Relaxed structures: Zn0.375Cd0.625Se/Zn0.6875Cd0.3125Se0.25Te0.75 on InP(001)

Each layer is strained to the substrate's lattice, and an alloy is one quasirandom cell.

Bulk Zn0.6875Cd0.3125Se0.25Te0.75, strained in its (001) plane (5 Cd, 4 Se, 12 Te and 11 Zn atoms), relaxed in r2SCAN+rVV10:
32
Lattice="8.3226 0 0 0 8.3226 0 0 0 12.7833" pbc="T T T"
Zn 0.085 0.035 0.881
Zn 4.082 0.033 0.893
Zn 0.092 4.116 0.865
Zn 4.078 4.126 0.88
Se 2.072 0.093 2.293
Se 2.067 4.055 2.309
Te 6.277 4.182 2.402
Te 6.263 8.303 2.37
Zn 2.054 2.061 3.735
Cd 1.989 6.245 3.814
Zn 6.278 2.055 3.93
Zn 6.38 6.276 4.026
Te 4.102 2.039 5.333
Te 0.075 1.98 5.449
Te 4.217 6.262 5.464
Se 8.305 6.392 5.557
Cd 0.034 4.239 7.056
Cd 4.124 4.102 7.162
Zn 0.091 8.292 7.164
Cd 4.017 0.036 7.272
Te 6.343 0.085 8.771
Te 6.27 4.067 8.879
Se 1.933 8.311 8.882
Te 2.051 4.179 8.976
Zn 2.051 1.966 10.382
Zn 2.051 6.364 10.407
Zn 6.27 2.045 10.496
Cd 6.236 6.271 10.524
Te 0.032 2.06 12.04
Te 4.136 2.054 12.012
Te 4.015 6.261 12.146
Te 0.123 6.252 12.161

A superlattice of the two layers (21 Cd, 31 Se, 17 Te and 27 Zn atoms), relaxed in r2SCAN:
96
Lattice="8.3226 0 0 0 8.3226 0 0 0 37.1931" pbc="T T T"
Zn 8.296 0.023 0.653
Cd 8.308 4.197 0.692
Cd 4.139 0.084 0.799
Cd 4.145 4.073 0.822
Se 1.904 0.116 2.208
Se 6.376 0.131 2.211
Se 6.266 4.049 2.372
Se 2.028 4.059 2.372
Cd 6.286 6.3 3.743
Zn 1.995 2.042 3.766
Zn 6.297 2.044 3.781
Cd 2.019 6.3 3.756
Se 4.144 1.947 5.064
Se 8.313 2.072 5.244
Se 4.155 6.341 5.274
Se 8.311 6.238 5.417
Zn 4.153 0.035 6.633
Zn 8.32 0.031 6.675
Cd 4.154 4.085 6.654
Zn 8.32 4.12 6.684
Se 2.082 0.014 8.006
Se 6.231 0.013 7.998
Se 1.962 4.154 8.144
Se 6.351 4.154 8.138
Cd 2.027 2.032 9.7
Cd 6.296 2.031 9.689
Cd 2.033 6.296 9.708
Cd 6.294 6.297 9.698
Se 4.168 2.069 11.217
Se 4.169 6.245 11.269
Se 8.318 1.948 11.378
Se 8.322 6.374 11.428
Cd 4.186 4.127 12.844
Zn 0.004 0.033 12.914
Cd 4.184 0.025 12.87
Cd 8.322 4.136 12.857
Se 2.001 0.106 14.369
Se 6.35 0.095 14.401
Se 2.102 4.039 14.447
Se 6.247 4.051 14.486
Zn 2.103 2.055 15.889
Zn 6.272 2.053 15.916
Cd 2.089 6.253 15.86
Cd 6.268 6.257 15.933
Se 0.037 2.071 17.281
Se 4.177 2.057 17.296
Se 0.05 6.225 17.509
Se 4.148 6.232 17.499
Zn 0.088 0.052 18.724
Zn 0.084 4.08 18.742
Zn 4.123 0.032 18.753
Zn 4.135 4.105 18.782
Se 2.087 0.092 20.131
Se 2.083 4.048 20.162
Te 6.302 4.158 20.322
Te 6.286 8.32 20.257
Zn 2.061 2.055 21.597
Cd 1.998 6.246 21.672
Zn 6.282 2.046 21.851
Zn 6.386 6.279 21.903
Te 4.092 2.032 23.231
Te 0.093 1.979 23.345
Te 4.217 6.257 23.347
Se 8.315 6.389 23.442
Cd 0.037 4.24 24.961
Cd 4.117 4.1 25.062
Zn 0.091 8.289 25.062
Cd 4.016 0.025 25.175
Te 6.343 0.083 26.684
Se 1.932 -0.001 26.795
Te 6.265 4.06 26.791
Te 2.05 4.186 26.896
Zn 2.05 1.975 28.315
Zn 2.049 6.379 28.327
Zn 6.269 2.043 28.427
Cd 6.232 6.265 28.441
Te 4.132 2.047 29.956
Te 0.03 2.062 29.984
Te 0.12 6.26 30.087
Te 4.01 6.271 30.073
Zn 0.08 0.032 31.616
Zn 4.075 0.027 31.638
Zn 0.097 4.13 31.589
Zn 4.065 4.134 31.592
Se 2.064 0.08 33.051
Se 2.065 4.077 33.05
Te 6.264 4.215 33.102
Te 6.254 8.303 33.121
Zn 2.052 2.071 34.47
Zn 6.261 2.101 34.623
Cd 1.973 6.247 34.618
Zn 6.355 6.269 34.787
Te 0.034 2.024 36.15
Te 4.114 2.091 36.065
Te 4.215 6.23 36.273
Se 8.259 6.361 36.345
